Relaxed surfaces of Sc4N8Zr3Rb (P2/m)

Miller indices refer to the conventional cell with roughly a = 5.6 Å, b = 3.2 Å, c = 22.5 Å, beta = 94.8°. A slab's termination, or an adsorbate's site, needn't be the most stable one. Unless it was free, the lattice is the bulk crystal's, which may come from another functional.

A (10-3) slab (48 N, 6 Rb, 24 Sc and 18 Zr atoms), relaxed in r2SCAN with the first 32 atoms held:
96
Lattice="3.2384 0 0 0 26.9336 0 0 0 28.5457" pbc="T T F"
N 1.619 4.818 12.613
N 1.619 1.745 12.808
Zr 0 3.473 12.838
Sc 0 0.173 12.874
N 1.619 25.489 12.936
Zr 0 23.899 12.991
Rb 0 7.241 13.107
Sc 0 20.708 13.107
N 1.619 22.317 13.05
Zr 0 17.516 13.223
N 1.619 19.098 13.164
Sc 0 14.309 13.34
N 1.619 15.926 13.278
Zr 0 11.009 13.376
N 1.619 12.737 13.406
N 1.619 9.663 13.601
N 0 3.26 14.944
N 0 0.19 15.14
Zr 1.619 1.913 15.167
Sc 1.619 25.555 15.228
Sc 1.619 22.343 15.32
N 0 23.944 15.251
Rb 1.619 5.684 15.438
Sc 1.619 19.151 15.438
N 0 20.749 15.395
N 0 17.553 15.482
Sc 1.619 12.747 15.649
N 0 14.358 15.625
Sc 1.619 15.959 15.557
Zr 1.619 9.455 15.71
N 0 11.178 15.736
N 0 8.108 15.933
Rb 0 10.403 7.667
N 1.619 7.84 7.845
Zr 0 6.612 8.116
N 1.619 4.709 8.226
Sc 0 3.285 8.333
N 1.619 1.54 8.361
Zr 0 0.027 8.493
N 1.619 25.382 8.457
N 1.619 22.167 8.566
Sc 0 23.771 8.587
N 1.619 19.047 8.683
Zr 0 20.61 8.719
N 1.619 12.901 8.84
N 1.619 15.899 8.777
Sc 0 17.444 8.807
Zr 0 14.27 8.866
N 0 6.409 10.221
N 0 3.285 10.48
Zr 1.619 5.08 10.474
N 0 0.109 10.582
Sc 1.619 1.752 10.6
Rb 1.619 8.88 10.562
N 0 23.842 10.724
Sc 1.619 25.412 10.717
N 0 20.655 10.807
Sc 1.619 22.271 10.835
Zr 1.619 12.519 10.968
N 0 14.289 10.985
Sc 1.619 15.896 11.046
N 0 17.476 10.951
Sc 1.619 19.053 10.952
N 0 11.232 11.235
N 1.619 1.698 17.304
Sc 0 23.956 17.474
Zr 0 0.416 17.576
Zr 0 20.78 17.612
N 1.619 22.381 17.597
N 1.619 25.569 17.554
Sc 0 17.609 17.717
N 1.619 19.207 17.704
N 1.619 16.003 17.82
N 1.619 12.843 17.927
Zr 0 14.423 17.859
Rb 0 4.059 17.997
Sc 0 11.184 17.982
Zr 0 7.857 18.078
N 1.619 9.646 18.057
N 1.619 6.52 18.325
N 0 0.022 19.696
Zr 1.619 25.592 19.671
N 0 20.838 19.817
Sc 1.619 22.412 19.766
N 0 23.96 19.762
Sc 1.619 19.223 19.873
N 0 14.526 20.035
Sc 1.619 16.1 19.99
N 0 17.685 19.951
Sc 1.619 12.85 20.113
Sc 1.619 9.667 20.216
N 0 11.374 20.159
N 0 8.216 20.315
Zr 1.619 6.332 20.43
N 0 5.094 20.707
Rb 1.619 2.58 20.926

A (112) slab (64 N, 8 Rb, 32 Sc and 24 Zr atoms), relaxed in r2SCAN with the first 46 atoms held:
128
Lattice="6.4744 0 0 1.6256 23.3353 0 0 0 26.7544" pbc="T T F"
Zr 3.24 14.954 11.674
Zr 6.478 14.95 11.673
N 3.253 21.819 11.738
N 6.475 21.82 11.729
Sc 4.864 5.245 11.764
Sc 1.613 5.263 11.761
N 3.232 3.727 12.287
N 6.486 3.725 12.296
N 1.622 13.736 12.292
N 4.859 13.734 12.292
Sc 1.623 20.327 12.27
Zr 4.863 20.325 12.27
Rb 3.24 11.275 12.547
Rb 6.477 11.275 12.547
Zr 1.618 2.224 12.824
Sc 4.857 2.223 12.825
N 1.621 8.815 12.803
N 4.858 8.814 12.803
N 3.248 18.822 12.808
N 6.469 18.825 12.799
Sc 1.616 17.305 13.331
Sc 4.867 17.286 13.334
N 3.227 0.73 13.356
N 6.479 0.729 13.365
Zr 3.24 7.595 13.421
Zr 6.477 7.599 13.422
N 1.621 5.944 13.912
N 4.858 5.941 13.912
N 3.24 15.82 13.874
N 6.477 15.822 13.875
Sc 3.243 22.549 13.893
Sc 6.48 22.549 13.893
Zr 1.621 14.168 14.366
Zr 4.858 14.164 14.365
N 1.634 21.033 14.43
N 4.856 21.034 14.421
Sc 3.244 4.459 14.456
Sc 6.468 4.477 14.453
N 1.613 2.941 14.979
N 4.866 2.939 14.988
N 3.239 12.948 14.983
N 6.477 12.95 14.984
Zr 3.243 19.539 14.962
Sc 6.478 19.541 14.961
Rb 1.62 10.489 15.239
Rb 4.858 10.489 15.239
Zr 3.242 8.57 8.033
Sc 1.619 18.593 8.113
N 3.223 1.911 8.219
N 1.775 7.349 8.618
N 4.707 7.349 8.619
N 3.097 17.364 8.579
N 6.623 17.36 8.579
Sc 1.731 0.633 8.667
Sc 4.742 0.669 8.666
Sc 6.481 6.109 9.129
Zr 4.857 16.008 9.073
N 1.607 22.57 9.066
Zr 1.622 15.818 9.163
N 4.868 22.541 9.165
Sc 3.24 5.94 9.298
Rb 1.585 12.073 9.252
Rb 4.857 12.188 9.289
N 3.302 14.622 9.542
N 6.415 14.623 9.54
N 1.59 4.5 9.716
N 4.88 4.492 9.717
N 3.239 9.586 9.747
Sc 3.256 21.15 9.725
Zr 6.462 21.167 9.72
Zr 3.235 3.001 9.965
N 1.629 19.601 10.016
Sc 6.467 3.123 10.214
N 4.867 19.681 10.202
N 6.481 9.721 10.264
Sc 3.266 18.178 10.636
Sc 6.454 18.162 10.64
N 1.614 1.493 10.674
N 4.855 1.5 10.66
Zr 1.552 8.488 10.668
Zr 4.932 8.491 10.666
N 6.477 6.797 11.12
N 4.861 16.636 11.099
Sc 6.474 0.029 11.237
N 1.621 16.568 11.179
Sc 3.229 0.017 11.292
N 3.241 6.665 11.286
Zr 6.473 1.437 15.446
N 4.847 18.081 15.416
Sc 3.226 1.403 15.482
N 3.237 8.031 15.548
N 6.473 7.978 15.487
N 1.629 18.024 15.57
Sc 6.522 16.439 16.049
N 3.254 23.297 16.045
Sc 3.198 16.427 16.057
N 6.478 23.297 16.082
Zr 1.648 6.868 16.229
Zr 4.828 6.872 16.231
N 1.618 15.011 16.435
N 3.227 5.062 16.496
Sc 4.875 21.729 16.491
N 4.859 15.14 16.724
N 6.469 5.178 16.826
Sc 1.631 21.725 16.752
Sc 1.689 3.674 17.008
Sc 4.774 3.685 17.007
N 3.231 20.227 17.017
N 6.504 20.228 17.023
Zr 3.21 13.249 17.066
Zr 6.513 13.282 17.053
Sc 4.874 18.861 17.467
N 6.445 2.178 17.555
Zr 1.614 18.636 17.598
N 3.226 2.223 17.651
N 1.612 12.158 17.662
N 4.87 12.262 17.739
N 6.361 17.417 18.049
Sc 1.531 0.76 18.067
Zr 4.976 0.752 18.08
N 3.363 17.419 18.056
N 1.452 7.331 18.255
N 5.017 7.33 18.257
Sc 4.858 16.163 18.534
Rb 3.226 9.494 18.575
N 1.622 22.868 18.566
Zr 6.473 6.193 18.744
Rb 6.46 10.005 18.717

A (112) slab (64 N, 8 Rb, 32 Sc and 24 Zr atoms), relaxed in r2SCAN with the first 46 atoms held:
128
Lattice="6.4744 0 0 1.6256 23.3353 0 0 0 26.7552" pbc="T T F"
Zr 3.24 14.954 11.674
Zr 6.478 14.95 11.673
N 3.253 21.819 11.738
N 6.475 21.82 11.729
Sc 4.864 5.245 11.764
Sc 1.613 5.263 11.761
N 3.232 3.727 12.287
N 6.486 3.725 12.296
N 1.622 13.736 12.292
N 4.859 13.734 12.292
Sc 1.623 20.327 12.27
Zr 4.863 20.325 12.27
Rb 3.24 11.275 12.547
Rb 6.477 11.275 12.547
Zr 1.618 2.224 12.824
Sc 4.857 2.223 12.825
N 1.621 8.815 12.803
N 4.858 8.814 12.803
N 3.248 18.822 12.808
N 6.469 18.825 12.799
Sc 1.616 17.305 13.331
Sc 4.867 17.286 13.334
N 3.227 0.73 13.356
N 6.479 0.729 13.365
Zr 3.24 7.595 13.421
Zr 6.477 7.599 13.422
N 1.621 5.944 13.912
N 4.858 5.941 13.912
N 3.24 15.82 13.874
N 6.477 15.822 13.875
Sc 3.243 22.549 13.893
Sc 6.48 22.549 13.893
Zr 1.621 14.168 14.366
Zr 4.858 14.164 14.365
N 1.634 21.033 14.43
N 4.856 21.034 14.421
Sc 3.244 4.459 14.456
Sc 6.468 4.477 14.453
N 1.613 2.941 14.979
N 4.866 2.939 14.988
N 3.239 12.948 14.983
N 6.477 12.95 14.984
Zr 3.243 19.539 14.962
Sc 6.478 19.541 14.961
Rb 1.62 10.489 15.239
Rb 4.858 10.489 15.239
Zr 6.472 8.558 8.032
Sc 1.621 18.594 8.114
N 3.222 1.92 8.211
N 1.466 7.341 8.616
N 5.004 7.341 8.617
N 3.098 17.365 8.579
N 6.625 17.359 8.578
Sc 1.733 0.644 8.67
Sc 4.74 0.68 8.671
Sc 3.234 6.157 9.112
Zr 4.858 16.007 9.073
N 1.607 22.569 9.06
Rb 1.658 12.07 9.246
Zr 1.622 15.819 9.164
N 4.869 22.55 9.17
Sc 6.474 5.9 9.291
Rb 4.86 12.187 9.285
N 3.304 14.623 9.54
N 6.417 14.622 9.542
N 1.62 4.497 9.715
N 4.854 4.488 9.716
N 6.476 9.578 9.744
Sc 3.256 21.154 9.726
Zr 6.464 21.172 9.72
Zr 3.232 3.065 9.931
N 1.629 19.603 10.016
Sc 6.462 3.057 10.249
N 4.867 19.68 10.202
N 3.234 9.718 10.265
Sc 3.268 18.18 10.635
Sc 6.453 18.165 10.639
N 1.607 1.495 10.68
N 4.864 1.502 10.666
Zr 1.687 8.487 10.671
Zr 4.785 8.49 10.669
N 3.237 6.799 11.114
N 4.861 16.636 11.098
Sc 0.002 0.021 11.245
N 1.622 16.568 11.179
Sc 3.23 0.027 11.289
N 6.473 6.662 11.285
Zr 6.478 1.411 15.437
N 4.847 18.081 15.416
Sc 3.228 1.424 15.496
N 3.24 7.976 15.484
N 6.475 8.034 15.547
N 1.63 18.024 15.57
N 3.253 23.296 16.048
Sc 3.2 16.431 16.055
Sc 6.524 16.433 16.052
N 6.477 23.297 16.084
Zr 1.588 6.866 16.225
Zr 4.89 6.87 16.229
N 1.621 15.01 16.435
N 6.473 5.072 16.504
Sc 4.875 21.73 16.49
N 4.859 15.139 16.725
N 3.232 5.172 16.8
Sc 1.632 21.728 16.76
Sc 1.577 3.674 17.002
Sc 4.888 3.689 16.995
N 3.232 20.228 17.017
N 6.505 20.229 17.024
Zr 6.506 13.25 17.065
Zr 3.203 13.279 17.053
Sc 4.875 18.861 17.467
N 6.451 2.202 17.553
Zr 1.614 18.637 17.598
N 3.227 2.199 17.662
N 1.628 12.156 17.661
N 4.845 12.259 17.738
N 6.363 17.416 18.049
Sc 1.537 0.767 18.071
Zr 4.97 0.761 18.077
N 3.364 17.419 18.056
N 1.786 7.323 18.256
N 4.69 7.319 18.259
Sc 4.859 16.164 18.535
Rb 6.485 9.49 18.579
N 1.621 22.878 18.57
Zr 3.235 6.182 18.74
Rb 3.252 9.998 18.708
